Relaxed structures: Ta7In

The amount of Hg in Ta7In was varied, by putting it in place of one In atom in cells of 48 and 32 atoms. In each cell the atoms and the lattice relaxed.

Ta7In (Cmmm), relaxed in HSE06:
{"group": "Cmmm", "cell": {"a": 6.625, "b": 13.157, "c": 3.391}, "sites": [["In", "2b", 0, 0.5, 0], ["Ta", "2a", 0, 0, 0], ["Ta", "4i", 0, 0.2557, 0], ["Ta", "8q", 0.2306, 0.13, 0.5]]}

Hg substituting for In in Ta7In (Cmmm), 16.7% Hg, relaxed in r2SCAN:
{"group": "C2/m", "cell": {"a": 15.108, "b": 13.114, "c": 9.473, "beta": 110.01}, "sites": [["Hg", "2a", 0, 0, 0], ["In", "2d", 0, 0.5, 0.5], ["In", "4i", 0.1663, 0.5, 0.333], ["In", "4i", 0.1672, 0, 0.8327], ["Ta", "2b", 0, 0.5, 0], ["Ta", "2c", 0, 0, 0.5], ["Ta", "4g", 0, 0.2443, 0], ["Ta", "4h", 0, 0.2557, 0.5], ["Ta", "4i", 0.167, 0, 0.334], ["Ta", "4i", 0.1671, 0.5, 0.8337], ["Ta", "8j", 0.0056, 0.129, 0.2607], ["Ta", "8j", 0.0066, 0.3699, 0.7623], ["Ta", "8j", 0.1602, 0.37, 0.071], ["Ta", "8j", 0.1607, 0.13, 0.5708], ["Ta", "8j", 0.1663, 0.2561, 0.3329], ["Ta", "8j", 0.167, 0.2435, 0.8334], ["Ta", "8j", 0.1719, 0.129, 0.0944], ["Ta", "8j", 0.1731, 0.37, 0.5957]]}

Hg substituting for In in Ta7In (Cmmm), 16.7% Hg, relaxed in PBEsol:
{"group": "C2/m", "cell": {"a": 14.997, "b": 13.002, "c": 9.416, "beta": 109.83}, "sites": [["Hg", "2a", 0, 0, 0], ["In", "2d", 0, 0.5, 0.5], ["In", "4i", 0.1663, 0.5, 0.333], ["In", "4i", 0.1671, 0, 0.8328], ["Ta", "2b", 0, 0.5, 0], ["Ta", "2c", 0, 0, 0.5], ["Ta", "4g", 0, 0.2439, 0], ["Ta", "4h", 0, 0.256, 0.5], ["Ta", "4i", 0.1668, 0, 0.3336], ["Ta", "4i", 0.1671, 0.5, 0.8338], ["Ta", "8j", 0.0056, 0.1291, 0.2609], ["Ta", "8j", 0.0065, 0.3698, 0.7623], ["Ta", "8j", 0.1603, 0.3698, 0.0711], ["Ta", "8j", 0.1607, 0.13, 0.5707], ["Ta", "8j", 0.1664, 0.2563, 0.333], ["Ta", "8j", 0.1669, 0.2434, 0.8334], ["Ta", "8j", 0.172, 0.1291, 0.0945], ["Ta", "8j", 0.1731, 0.37, 0.5958]]}

Hg substituting for In in Ta7In (Cmmm), 16.7% Hg, relaxed in HSE06:
{"group": "C2/m", "cell": {"a": 15.14, "b": 13.165, "c": 9.471, "beta": 110.29}, "sites": [["Hg", "2a", 0, 0, 0], ["In", "2d", 0, 0.5, 0.5], ["In", "4i", 0.1662, 0.5, 0.3329], ["In", "4i", 0.1672, 0, 0.8328], ["Ta", "2b", 0, 0.5, 0], ["Ta", "2c", 0, 0, 0.5], ["Ta", "4g", 0, 0.2452, 0], ["Ta", "4h", 0, 0.2549, 0.5], ["Ta", "4i", 0.1672, 0.5, 0.8338], ["Ta", "4i", 0.1672, 0, 0.3344], ["Ta", "8j", 0.006, 0.129, 0.2612], ["Ta", "8j", 0.007, 0.3698, 0.7631], ["Ta", "8j", 0.1599, 0.3699, 0.0703], ["Ta", "8j", 0.1604, 0.1301, 0.5701], ["Ta", "8j", 0.1662, 0.2553, 0.3328], ["Ta", "8j", 0.167, 0.2442, 0.8335], ["Ta", "8j", 0.1721, 0.1289, 0.0949], ["Ta", "8j", 0.1734, 0.3699, 0.5963]]}

Hg substituting for In in Ta7In (Cmmm), 25% Hg, relaxed in r2SCAN:
{"group": "C2/m", "cell": {"a": 9.472, "b": 13.1, "c": 9.47, "beta": 91.82}, "sites": [["Hg", "2a", 0, 0, 0], ["In", "2d", 0, 0.5, 0.5], ["In", "4i", 0.2489, 0.5, 0.2507], ["Ta", "2b", 0, 0.5, 0], ["Ta", "2c", 0, 0, 0.5], ["Ta", "4g", 0, 0.2451, 0], ["Ta", "4h", 0, 0.2558, 0.5], ["Ta", "4i", 0.2499, 0.5, 0.7494], ["Ta", "8j", 0.0081, 0.1292, 0.2575], ["Ta", "8j", 0.01, 0.3701, 0.7589], ["Ta", "8j", 0.2407, 0.13, 0.4906], ["Ta", "8j", 0.2425, 0.3709, 0.9916], ["Ta", "8j", 0.2494, 0.2563, 0.2495]]}

Hg substituting for In in Ta7In (Cmmm), 25% Hg, relaxed in PBEsol:
{"group": "C2/m", "cell": {"a": 9.412, "b": 12.998, "c": 9.406, "beta": 91.68}, "sites": [["Hg", "2a", 0, 0, 0], ["In", "2d", 0, 0.5, 0.5], ["In", "4i", 0.2489, 0.5, 0.2506], ["Ta", "2b", 0, 0.5, 0], ["Ta", "2c", 0, 0, 0.5], ["Ta", "4g", 0, 0.2445, 0], ["Ta", "4h", 0, 0.2561, 0.5], ["Ta", "4i", 0.2498, 0, 0.2502], ["Ta", "8j", 0.0081, 0.1292, 0.2577], ["Ta", "8j", 0.01, 0.37, 0.759], ["Ta", "8j", 0.2408, 0.1301, 0.4905], ["Ta", "8j", 0.2423, 0.3707, 0.9916], ["Ta", "8j", 0.2494, 0.2566, 0.2496]]}

Hg substituting for In in Ta7In (Cmmm), 25% Hg, relaxed in HSE06:
{"group": "C2/m", "cell": {"a": 9.467, "b": 13.137, "c": 9.481, "beta": 91.84}, "sites": [["Hg", "2a", 0, 0, 0], ["In", "2d", 0, 0.5, 0.5], ["In", "4i", 0.2492, 0.5, 0.2505], ["Ta", "2b", 0, 0.5, 0], ["Ta", "2c", 0, 0, 0.5], ["Ta", "4g", 0, 0.246, 0], ["Ta", "4h", 0, 0.2553, 0.5], ["Ta", "4i", 0.2498, 0.5, 0.749], ["Ta", "8j", 0.0089, 0.1295, 0.2579], ["Ta", "8j", 0.0106, 0.37, 0.7595], ["Ta", "8j", 0.24, 0.1304, 0.4902], ["Ta", "8j", 0.242, 0.3707, 0.9909], ["Ta", "8j", 0.2494, 0.2558, 0.2495]]}
